Relaxed structures from a DFT study of Cd on Ru's site in Ru (P63/mmc)

They can include metastable forms and reference structures, such as a clean host or a free molecule. Learned potentials proposed many of the starting structures, and made any amorphous part.

A periodic cell (CdRu95), relaxed in PBEsol:
96
Lattice="10.764 0 0 -5.382 9.3219 0 0 0 12.7418" pbc="T T T"
Cd 0.004 1.555 1.057
Ru 2.743 1.552 1.057
Ru 5.386 1.551 1.057
Ru 8.028 1.552 1.057
Ru -1.364 3.929 1.057
Ru 1.371 3.929 1.057
Ru 4.039 3.885 1.057
Ru 6.732 3.885 1.057
Ru -2.684 6.218 1.057
Ru 0.004 6.214 1.057
Ru 2.691 6.218 1.056
Ru 5.386 6.217 1.057
Ru -4.006 8.506 1.057
Ru -1.343 8.547 1.056
Ru 1.35 8.547 1.057
Ru 4.013 8.506 1.057
Ru 1.372 0.765 3.242
Ru 4.043 0.78 3.189
Ru 6.728 0.78 3.188
Ru 9.399 0.765 3.242
Ru 0.004 3.135 3.242
Ru 2.693 3.108 3.18
Ru 5.386 3.111 3.183
Ru 8.078 3.108 3.18
Ru -1.345 5.44 3.188
Ru 1.352 5.44 3.189
Ru 4.042 5.438 3.183
Ru 6.729 5.438 3.183
Ru -2.688 7.766 3.188
Ru 0.004 7.77 3.181
Ru 2.695 7.766 3.188
Ru 5.385 7.771 3.18
Ru 0.004 1.555 5.31
Ru 2.7 1.554 5.311
Ru 5.386 1.555 5.305
Ru 8.071 1.554 5.311
Ru -1.344 3.891 5.311
Ru 1.351 3.891 5.311
Ru 4.038 3.884 5.302
Ru 6.733 3.884 5.302
Ru -2.688 6.216 5.305
Ru 0.004 6.217 5.303
Ru 2.695 6.216 5.305
Ru 5.386 6.218 5.302
Ru -4.029 8.542 5.311
Ru -1.341 8.546 5.303
Ru 1.348 8.546 5.303
Ru 4.036 8.542 5.311
Ru 1.35 0.777 7.427
Ru 4.041 0.781 7.428
Ru 6.73 0.781 7.427
Ru 9.421 0.777 7.428
Ru 0.004 3.11 7.428
Ru 2.697 3.11 7.428
Ru 5.386 3.111 7.428
Ru 8.075 3.11 7.428
Ru -1.345 5.439 7.427
Ru 1.352 5.439 7.428
Ru 4.042 5.438 7.427
Ru 6.729 5.438 7.428
Ru -2.689 7.767 7.428
Ru 0.004 7.769 7.428
Ru 2.697 7.767 7.428
Ru 5.386 7.767 7.428
Ru 0.004 1.555 9.545
Ru 2.7 1.554 9.545
Ru 5.386 1.555 9.55
Ru 8.071 1.554 9.545
Ru -1.344 3.891 9.545
Ru 1.351 3.891 9.545
Ru 2.695 6.216 9.55
Ru -4.029 8.542 9.544
Ru 4.037 8.542 9.544
Ru 4.038 3.884 9.554
Ru 6.733 3.884 9.554
Ru -2.688 6.216 9.55
Ru 0.004 6.217 9.553
Ru 5.386 6.218 9.554
Ru -1.341 8.546 9.552
Ru 1.348 8.546 9.553
Ru 1.372 0.765 11.613
Ru 9.399 0.765 11.614
Ru 0.003 3.135 11.614
Ru 4.043 0.78 11.667
Ru 6.728 0.78 11.666
Ru 2.693 3.108 11.676
Ru 5.386 3.111 11.672
Ru 8.078 3.108 11.676
Ru -1.345 5.44 11.667
Ru 1.352 5.44 11.667
Ru 4.042 5.438 11.672
Ru 6.729 5.438 11.672
Ru -2.688 7.766 11.667
Ru 0.004 7.769 11.674
Ru 2.695 7.766 11.667
Ru 5.385 7.771 11.676
